Relaxed surfaces of Fe2SSe3 (Pm)

Miller indices refer to the conventional cell with roughly a = 4.7 Å, b = 3.5 Å, c = 5.7 Å, beta = 90.3°. A slab's termination, or an adsorbate's site, needn't be the most stable one. Unless it was free, the lattice is the bulk crystal's, which may come from another functional.

A (10-2) slab (20 Fe, 10 S and 30 Se atoms), relaxed in r2SCAN+rVV10 with the first 14 atoms held:
60
Lattice="7.0394 0 0 0 10.8622 0 0 0 26.3404" pbc="T T F"
Fe 0 2.885 11.95
Fe 3.52 2.885 11.95
Se 1.76 10.488 13.03
Se 5.28 10.488 13.03
Fe 1.76 6.218 13.147
Fe 5.28 6.218 13.147
Se 0 7.795 13.054
Se 3.52 7.795 13.054
S 0 4.744 13.214
S 3.52 4.744 13.214
Se 1.76 2.077 13.269
Se 5.28 2.077 13.269
Fe 0 9.745 14.39
Fe 3.52 9.745 14.39
S 0 2.23 7.637
Se 3.52 4.927 8.003
Se 0 4.975 8.026
Se 1.707 7.625 8.032
Se 5.333 7.625 8.032
Se 1.826 10.049 8.31
Se 5.213 10.049 8.31
S 3.52 1.962 8.365
Fe 1.809 3.291 8.376
Fe 5.23 3.291 8.376
Fe 0 0.439 8.682
Fe 0 6.904 9.536
Fe 3.52 6.919 9.473
Se 3.52 0.929 10.559
Se 1.761 3.629 10.585
Se 5.278 3.629 10.585
S 3.52 8.74 10.726
Fe 1.729 10.21 10.675
Fe 5.31 10.21 10.675
Se 0 0.926 10.799
Se 1.763 6.093 10.795
Se 5.276 6.093 10.795
S 0 8.707 10.763
S 3.52 0.788 15.435
Se 0 3.787 15.513
Se 1.765 6.462 15.479
Se 5.275 6.462 15.479
Fe 1.753 2.19 15.613
Fe 5.286 2.19 15.613
Se 3.52 3.789 15.562
S 0 0.705 15.702
Se 1.761 8.946 15.716
Se 5.278 8.946 15.716
Fe 0 5.724 16.838
Fe 3.52 5.73 16.826
Fe 3.52 1.613 17.328
Fe 1.737 8.999 17.949
Fe 5.302 8.999 17.949
Se 1.594 2.497 17.999
Se 5.445 2.497 17.999
S 0 7.628 17.972
S 3.52 7.603 18.07
Se 0 10.538 18.091
Se 1.786 4.947 18.251
Se 5.253 4.947 18.251
Se 3.52 10.447 18.334

A (10-2) slab (20 Fe, 10 S and 30 Se atoms), relaxed in r2SCAN+rVV10 with the first 14 atoms held:
60
Lattice="7.0394 0 0 0 10.8622 0 0 0 26.3404" pbc="T T F"
Fe 0 2.885 11.95
Fe 3.52 2.885 11.95
Se 1.76 10.488 13.03
Se 5.28 10.488 13.03
Fe 1.76 6.218 13.147
Fe 5.28 6.218 13.147
Se 0 7.795 13.054
Se 3.52 7.795 13.054
S 0 4.744 13.214
S 3.52 4.744 13.214
Se 1.76 2.077 13.269
Se 5.28 2.077 13.269
Fe 0 9.745 14.39
Fe 3.52 9.745 14.39
S 0 2.234 7.628
Se 3.52 4.93 8.011
Se 0 4.977 8.024
Se 1.707 7.628 8.035
Se 5.332 7.628 8.035
Se 1.827 10.052 8.313
Se 5.213 10.052 8.313
S 3.52 1.969 8.36
Fe 1.808 3.299 8.373
Fe 5.232 3.299 8.373
Fe 0 0.445 8.669
Fe 0 6.905 9.533
Fe 3.52 6.919 9.478
Se 3.52 0.93 10.561
Se 1.761 3.628 10.583
Se 5.279 3.628 10.583
S 3.52 8.741 10.729
Fe 1.735 10.208 10.683
Fe 5.304 10.208 10.683
Se 0 0.922 10.792
Se 1.763 6.092 10.795
Se 5.276 6.092 10.795
S 0 8.711 10.764
S 3.52 0.78 15.451
Se 0 3.79 15.51
Se 3.52 3.793 15.548
Se 1.763 6.463 15.471
Se 5.276 6.463 15.471
Fe 1.755 2.2 15.616
Fe 5.284 2.2 15.616
S 0 0.709 15.708
Se 1.761 8.947 15.712
Se 5.278 8.947 15.712
Fe 0 5.733 16.844
Fe 3.52 5.736 16.825
Fe 3.52 1.575 17.354
Fe 1.731 8.988 17.946
Fe 5.309 8.988 17.946
Se 1.61 2.515 17.988
Se 5.429 2.515 17.988
S 0 7.631 17.964
S 3.52 7.612 18.034
Se 0 10.554 18.068
Se 1.787 4.959 18.259
Se 5.252 4.959 18.259
Se 3.52 10.448 18.418

A (010) slab (16 Fe, 8 S and 24 Se atoms), relaxed in r2SCAN+rVV10:
48
Lattice="5.6556 0 0 0.166 9.3729 0 0 0 28.2188" pbc="T T F"
Se 2.239 3.748 7.118
Fe 5.723 4.7 7.305
S 3.703 5.595 7.268
Se 0.874 1.337 8.767
Se 5.014 8.044 8.769
Se 5.024 3.287 8.884
Se 0.87 6.09 8.867
Fe 2.894 2.385 8.985
Fe 3.069 6.87 8.977
Fe 5.643 0.028 10.543
S 3.623 1.001 10.591
Se 2.204 3.713 10.641
Fe 5.731 4.719 10.609
S 3.712 5.695 10.64
Se 2.288 8.408 10.57
Se 0.788 1.353 12.328
Fe 3.019 6.984 12.349
Se 5.083 8.052 12.326
Fe 2.924 2.305 12.365
Se 5.001 3.353 12.364
Se 0.87 6.052 12.361
Fe 5.644 0.035 14.094
S 3.618 1.004 14.111
Se 2.208 3.713 14.116
Fe 5.727 4.721 14.125
S 3.701 5.69 14.108
Se 2.291 8.399 14.103
Se 0.787 1.366 15.858
Fe 2.936 2.298 15.869
Se 5 3.365 15.892
Se 0.871 6.039 15.891
Fe 3.007 6.991 15.854
Se 5.084 8.04 15.855
Fe 5.648 0.033 17.609
S 3.629 1.009 17.579
Se 2.205 3.722 17.649
S 3.706 5.688 17.628
Se 2.287 8.4 17.578
Fe 5.726 4.715 17.676
Fe 2.986 2.184 19.242
Fe 2.977 7.071 19.233
Se 5.107 7.974 19.335
Se 0.787 1.404 19.351
Se 4.931 3.358 19.449
Se 0.957 6.023 19.452
Fe 5.64 0.014 20.914
S 3.62 0.909 20.951
Se 2.322 8.435 21.101

A (10-2) slab (10 Fe, 5 S and 15 Se atoms), relaxed in r2SCAN+rVV10 with the first 12 atoms held:
30
Lattice="3.5197 0 0 0 10.8622 0 0 0 25.2191" pbc="T T F"
Se 0 0.935 10.614
Se 1.76 3.628 10.59
Fe 1.76 10.22 10.707
Se 1.76 6.078 10.829
S 0 8.746 10.774
Fe 0 2.885 11.95
Se 1.76 10.488 13.03
Fe 1.76 6.218 13.147
Se 0 7.795 13.054
S 0 4.744 13.214
Se 1.76 2.077 13.269
Fe 0 9.745 14.39
S 0 2.405 7.258
Se 0 4.987 8.05
Se 1.76 7.59 8.064
Fe 1.76 3.304 8.268
Se 1.76 10.153 8.289
Fe 0 0.724 8.402
Fe 0 6.936 9.51
Se 0 3.805 15.491
Se 1.76 6.462 15.462
Fe 1.76 2.239 15.616
S 0 0.742 15.719
Se 1.76 8.943 15.666
Fe 0 5.781 16.814
Se 1.76 2.567 17.906
S 0 7.664 17.922
Fe 1.76 9.011 17.886
Se 0 10.59 18.006
Se 1.76 4.916 18.265

A (102) slab (20 Fe, 10 S and 30 Se atoms), relaxed in r2SCAN+rVV10 with the first 14 atoms held:
60
Lattice="7.0394 0 0 0 11.0337 0 0 0 26.1508" pbc="T T F"
Fe 1.76 7.534 11.874
Fe 5.28 7.534 11.874
Se 0 10.741 12.924
Se 3.52 10.741 12.924
Se 1.76 2.455 12.956
Se 5.28 2.455 12.956
Fe 0 4.005 12.979
Fe 3.52 4.005 12.979
Se 1.76 5.548 13.079
Se 5.28 5.548 13.079
S 0 8.28 13.147
S 3.52 8.28 13.147
Fe 1.76 0.525 14.276
Fe 5.28 0.525 14.276
Se 5.28 8.277 7.596
Se 3.567 2.66 8.03
Se 6.992 2.66 8.03
Se 1.76 5.271 7.962
Se 5.28 5.404 8.018
Se 1.76 8.585 8.121
Fe 0.172 6.919 8.291
Fe 3.347 6.919 8.291
S 3.525 0.345 8.37
S 7.034 0.345 8.37
Fe 5.28 10.267 8.669
Fe 1.76 3.464 9.455
Fe 5.28 3.519 9.494
Se 0.021 6.711 10.505
Se 3.498 6.711 10.505
Se 1.76 9.466 10.461
Fe 3.547 11.03 10.581
Fe 7.012 11.03 10.581
Se 1.76 1.523 10.677
Se 5.28 1.572 10.703
S 0.001 4.236 10.721
S 3.519 4.236 10.721
Se 5.28 9.453 10.686
Se 0.004 3.727 15.335
Se 3.516 3.727 15.335
Se 1.76 9.55 15.323
Se 1.76 6.469 15.387
Se 5.28 6.462 15.368
Fe 0.001 8.036 15.419
Fe 3.519 8.036 15.419
S 0.017 1.265 15.537
S 3.503 1.265 15.537
Se 5.28 9.605 15.586
Fe 5.28 4.537 16.694
Fe 1.76 4.558 16.663
Fe 1.76 8.561 17.254
Fe 0.142 1.059 17.629
Fe 3.378 1.059 17.629
Se 3.668 7.613 17.827
Se 6.891 7.613 17.827
S 0.012 5.291 17.933
S 3.508 5.291 17.933
Se 5.28 10.62 17.862
Se 5.28 2.496 18.045
Se 1.76 2.683 18.078
Se 1.76 10.519 18.369

A (110) slab (10 Fe, 5 S and 15 Se atoms), relaxed in r2SCAN+rVV10 with the first 10 atoms held:
30
Lattice="5.6556 0 0 0.083 5.861 0 0 0 26.5949" pbc="T T F"
Se 0.792 2.141 11.082
Se 2.215 5.077 11.077
S 3.62 2.908 12.707
Se 5.003 5.849 12.699
Fe 5.65 2.135 13.287
Fe 2.932 5.008 13.33
Se 2.132 1.33 13.892
Se 0.792 4.254 13.896
Se 4.92 2.102 15.513
S 3.62 5.021 15.521
Se 4.978 1.769 7.092
S 3.73 4.718 7.265
Fe 5.657 3.842 7.801
Fe 3.016 0.838 7.903
Se 0.81 0.132 8.197
Se 2.195 3.069 8.179
S 3.637 0.846 9.927
Se 4.995 3.763 9.924
Fe 5.642 0.023 10.473
Fe 2.937 2.88 10.525
Fe 2.845 1.264 16.127
Fe 5.654 4.255 16.106
Se 0.722 0.478 16.694
Se 2.115 3.412 16.67
S 3.549 1.189 18.377
Se 4.918 4.128 18.408
Fe 5.638 0.45 18.796
Fe 2.782 3.313 18.781
Se 0.741 2.486 19.522
Se 2.131 5.437 19.476
